Relaxed structures: R-3m BaTiF6(01-12) on Pbcn MgNb2O6(110)

2 cells of BaTiF6(01-12) on 1 of MgNb2O6(110), with [01-1-1] along [001]; the film is strained by +3.8% and +3.0% in the plane and −2.0% along its normal. The learned potential PET-MAD placed the film on the substrate, for up to three pairs of terminations. DFT then relaxed up to 6 Å on each side of the interface, with the rest of the substrate held and the rest of the film rigid, and the same atoms of each slab alone.

The interface (12 Ba, 72 F, 16 Mg, 32 Nb, 96 O and 12 Ti atoms), relaxed in r2SCAN+rVV10:
240
Lattice="5.0143 0 0 0 15.2552 0 0 0 53.76" pbc="T T F"
O 2.719 7.201 6.763
O 4.798 14.829 6.767
O 2.227 4.465 7.522
O 0.282 12.093 7.518
O 2.836 1.592 7.643
O 4.68 9.217 7.645
Mg 1.293 0.384 7.741
Nb 3.44 5.854 7.709
Mg 1.21 8.012 7.739
Nb 4.08 13.479 7.71
O 0.294 6.285 8.046
O 2.212 13.914 8.045
O 4.566 3.9 8.606
O 2.956 11.528 8.599
Nb 3.636 2.23 9.089
Nb 3.883 9.858 9.09
O 0.297 1.298 9.207
O 2.208 8.926 9.205
Nb 1.12 4.806 9.298
Nb 1.387 12.434 9.297
O 2.741 6.151 9.423
O 4.78 13.774 9.424
O 2.072 3.257 9.96
O 0.435 10.887 9.958
O 2.79 0.79 10.296
O 4.729 8.421 10.3
O 0.438 5.556 10.822
O 2.07 13.183 10.82
Nb 1.197 1.511 11.118
Mg 3.782 6.717 11.092
Nb 1.309 9.139 11.118
Mg 3.74 14.344 11.091
O 4.579 2.722 11.224
O 2.942 10.354 11.222
O 0.429 0.021 11.768
O 2.079 7.651 11.768
O 2.961 5.082 12.113
O 4.561 12.709 12.113
O 2.104 2.35 12.616
O 0.403 9.977 12.616
Nb 3.751 3.592 12.742
Nb 3.771 11.22 12.742
Mg 1.254 6.005 12.788
Mg 1.254 13.633 12.788
O 4.572 7.154 12.934
O 2.949 14.782 12.934
O 0.36 4.271 13.498
O 2.147 11.899 13.498
O 4.611 1.827 13.919
O 2.911 9.454 13.919
Nb 3.751 0.152 14.423
Nb 3.771 7.779 14.423
O 2.147 6.766 14.5
O 0.36 14.394 14.5
O 2.867 3.824 14.611
O 4.654 11.452 14.611
Nb 1.244 2.811 14.688
Nb 1.264 10.439 14.688
O 2.104 1.136 15.192
O 0.403 8.764 15.192
O 4.654 6.319 15.613
O 2.867 13.947 15.613
O 0.442 3.436 16.177
O 2.065 11.064 16.177
Mg 3.761 4.586 16.323
Mg 3.761 12.213 16.323
Nb 1.264 6.998 16.369
Nb 1.244 14.626 16.369
O 4.611 0.613 16.495
O 2.911 8.241 16.495
O 2.065 5.516 17.012
O 0.442 13.144 17.012
O 2.949 2.956 17.374
O 4.572 10.584 17.374
O 2.104 0.232 17.891
O 0.403 7.859 17.891
Nb 3.751 1.474 18.017
Nb 3.771 9.102 18.017
Mg 1.254 3.887 18.063
Mg 1.254 11.514 18.063
O 4.572 5.036 18.209
O 2.949 12.664 18.209
O 0.36 2.153 18.773
O 2.147 9.781 18.773
O 2.911 7.336 19.194
O 4.611 14.964 19.194
Nb 3.771 5.661 19.698
Nb 3.751 13.289 19.698
O 2.147 4.648 19.775
O 0.36 12.276 19.775
O 2.867 1.706 19.886
O 4.654 9.334 19.886
Nb 1.244 0.693 19.963
Nb 1.264 8.321 19.963
O 0.403 6.646 20.467
O 2.104 14.273 20.467
O 4.654 4.201 20.888
O 2.867 11.829 20.888
O 0.442 1.318 21.452
O 2.065 8.946 21.452
Mg 3.761 2.467 21.598
Nb 1.264 4.88 21.644
Mg 3.761 10.095 21.598
Nb 1.244 12.508 21.644
O 2.911 6.123 21.77
O 4.611 13.75 21.77
O 2.072 3.409 22.288
O 0.438 11.034 22.287
O 2.917 0.842 22.621
O 4.609 8.454 22.623
O 0.47 5.762 23.166
Nb 3.861 6.941 23.246
O 2.048 13.394 23.165
Nb 3.678 14.587 23.241
Mg 1.254 1.785 23.352
Mg 1.254 9.402 23.365
O 4.607 2.96 23.51
O 2.908 10.56 23.531
O 0.222 0.096 24.113
O 2.322 7.718 24.161
O 4.525 12.897 24.413
O 3.011 5.272 24.453
O 2.341 2.411 25.034
O 0.124 9.989 25.048
Nb 3.96 3.671 25.063
Nb 3.571 11.33 25.067
O 2.739 14.83 25.145
O 4.832 7.185 25.15
Nb 1.073 13.9 25.314
Nb 1.479 6.276 25.372
O 0.559 4.603 25.765
O 1.941 12.219 25.77
O 4.854 2.218 26.207
O 2.651 9.854 26.283
Mg 3.823 0.586 26.416
Mg 3.755 8.251 26.363
Nb 1.631 2.792 26.809
O 2.257 6.973 26.843
Nb 0.868 10.399 26.812
O 4.519 11.699 26.805
O 0.304 14.577 26.775
O 2.956 4.072 26.863
O 2.373 1.31 27.627
O 0.179 8.922 27.646
F 0.662 3.73 28.401
F 1.253 11.391 28.607
F 4.01 13.214 29.324
F 3.858 5.637 29.36
F 3.739 10.474 29.517
F 3.517 2.875 29.699
Ba 2.09 7.944 29.9
Ti 4.743 4.183 30.021
Ti 4.912 11.779 29.989
Ba 2.173 0.335 30.096
F 1.168 5.376 30.483
F 1.247 13.02 30.607
F 0.892 2.845 30.786
F 0.98 10.412 30.85
F 4.787 0.284 31.199
F 4.801 7.883 31.189
F 4.106 4.419 31.738
F 4.166 11.973 31.666
F 3.009 1.7 32.426
F 2.817 6.792 32.403
F 3.045 9.363 32.406
F 2.904 14.351 32.475
Ti 4.18 0.357 33.006
Ba 1.681 4.208 32.998
Ti 4.154 7.984 32.974
Ba 1.725 11.784 33.007
F 0.31 6.637 33.543
F 0.426 1.617 33.566
F 0.435 9.203 33.566
F 0.377 14.309 33.564
F 4.313 4.168 34.36
F 4.313 11.796 34.36
F 3.467 0.354 34.717
F 3.467 7.981 34.717
F 2.321 2.886 35.448
F 2.321 5.451 35.448
F 2.321 10.513 35.448
F 2.321 13.079 35.448
Ba 1.038 0.353 36.069
Ti 3.544 4.168 36.07
Ba 1.038 7.981 36.069
Ti 3.544 11.795 36.07
F 4.771 2.89 36.692
F 4.774 5.443 36.693
F 4.771 10.517 36.692
F 4.774 13.07 36.693
F 3.621 0.354 37.423
F 3.621 7.982 37.423
F 2.776 4.168 37.78
F 2.776 11.795 37.78
F 1.629 1.637 38.512
F 1.629 6.699 38.511
F 1.629 9.265 38.512
F 1.629 14.327 38.511
Ti 2.852 0.354 39.133
Ba 0.346 4.167 39.133
Ti 2.852 7.982 39.133
Ba 0.346 11.795 39.133
F 4.083 1.629 39.756
F 4.079 6.704 39.755
F 4.083 9.257 39.756
F 4.079 14.331 39.755
F 2.929 4.168 40.486
F 2.929 11.796 40.486
F 2.084 0.354 40.843
F 2.084 7.981 40.843
F 0.976 2.878 41.638
F 0.974 5.453 41.64
F 0.976 10.506 41.638
F 0.974 13.081 41.64
Ti 2.199 4.167 42.184
Ti 2.199 11.794 42.184
Ba 4.723 0.353 42.316
Ba 4.723 7.981 42.316
F 3.438 2.881 42.779
F 3.434 5.454 42.783
F 3.438 10.509 42.779
F 3.434 13.081 42.783
F 2.318 0.356 43.593
F 2.318 7.984 43.593
F 1.556 4.166 43.987
F 1.556 11.793 43.987
F 0.35 1.654 44.67
F 0.353 6.682 44.67
F 0.35 9.282 44.67
F 0.353 14.31 44.67
Ba 4.153 4.159 45.044
Ba 4.153 11.786 45.044
Ti 1.619 0.354 45.383
Ti 1.619 7.982 45.383
F 2.721 1.803 45.796
F 2.716 6.534 45.798
F 2.721 9.431 45.796
F 2.716 14.161 45.798
F 0.804 0.363 46.967
F 0.804 7.991 46.967

The strained slab of R-3m BaTiF6(01-12) alone (12 Ba, 72 F and 12 Ti atoms), relaxed in r2SCAN+rVV10:
96
Lattice="5.0143 0 0 0 15.2552 0 0 0 32" pbc="T T F"
F 0.576 4.189 6.651
F 0.578 11.819 6.651
F 3.687 2.734 7.845
F 3.689 10.362 7.844
F 3.688 5.634 7.851
F 3.689 13.262 7.852
Ti 4.79 4.181 8.245
Ti 4.791 11.809 8.245
Ba 2.249 0.359 8.563
Ba 2.249 7.987 8.563
F 1.05 2.882 8.948
F 1.052 10.51 8.947
F 1.052 5.479 8.954
F 1.053 13.106 8.955
F 4.84 0.364 9.619
F 4.841 7.992 9.618
F 4.107 4.18 10.043
F 4.109 11.807 10.043
F 2.96 1.647 10.826
F 2.96 6.708 10.827
F 2.961 9.275 10.827
F 2.961 14.335 10.828
Ba 1.69 4.177 11.296
Ba 1.692 11.805 11.296
Ti 4.203 0.363 11.418
Ti 4.203 7.991 11.418
F 0.414 1.65 11.96
F 0.414 6.704 11.958
F 0.415 9.276 11.96
F 0.415 14.332 11.959
F 4.325 4.177 12.76
F 4.325 11.804 12.76
F 3.479 0.362 13.116
F 3.479 7.99 13.116
F 2.333 2.894 13.847
F 2.333 5.459 13.848
F 2.333 10.522 13.847
F 2.333 13.087 13.848
Ba 1.05 0.361 14.469
Ti 3.556 4.176 14.47
Ba 1.05 7.989 14.469
Ti 3.556 11.804 14.47
F 4.783 2.898 15.092
F 4.787 5.451 15.093
F 4.783 10.526 15.092
F 4.787 13.079 15.093
F 3.633 0.363 15.823
F 3.633 7.99 15.823
F 2.788 4.176 16.18
F 2.788 11.803 16.18
F 1.641 1.645 16.911
F 1.641 6.708 16.91
F 1.641 9.273 16.911
F 1.641 14.335 16.91
Ti 2.864 0.362 17.533
Ba 0.358 4.175 17.532
Ti 2.864 7.99 17.533
Ba 0.358 11.803 17.532
F 4.095 1.637 18.156
F 4.091 6.712 18.155
F 4.095 9.265 18.156
F 4.091 14.339 18.155
F 2.941 4.177 18.886
F 2.941 11.804 18.886
F 2.096 0.362 19.243
F 2.096 7.99 19.243
F 0.988 2.887 20.038
F 0.986 5.461 20.039
F 0.988 10.514 20.038
F 0.986 13.089 20.039
Ti 2.211 4.175 20.584
Ti 2.211 11.803 20.584
Ba 4.735 0.362 20.715
Ba 4.735 7.989 20.715
F 3.45 2.89 21.179
F 3.446 5.462 21.183
F 3.45 10.517 21.179
F 3.446 13.089 21.183
F 2.33 0.365 21.993
F 2.33 7.992 21.993
F 1.568 4.174 22.386
F 1.568 11.802 22.386
F 0.362 1.663 23.07
F 0.365 6.69 23.069
F 0.362 9.29 23.07
F 0.365 14.318 23.069
Ba 4.165 4.167 23.444
Ba 4.165 11.794 23.444
Ti 1.631 0.363 23.783
Ti 1.631 7.99 23.783
F 2.733 1.812 24.195
F 2.728 6.542 24.197
F 2.733 9.439 24.195
F 2.728 14.169 24.197
F 0.816 0.372 25.367
F 0.816 7.999 25.367
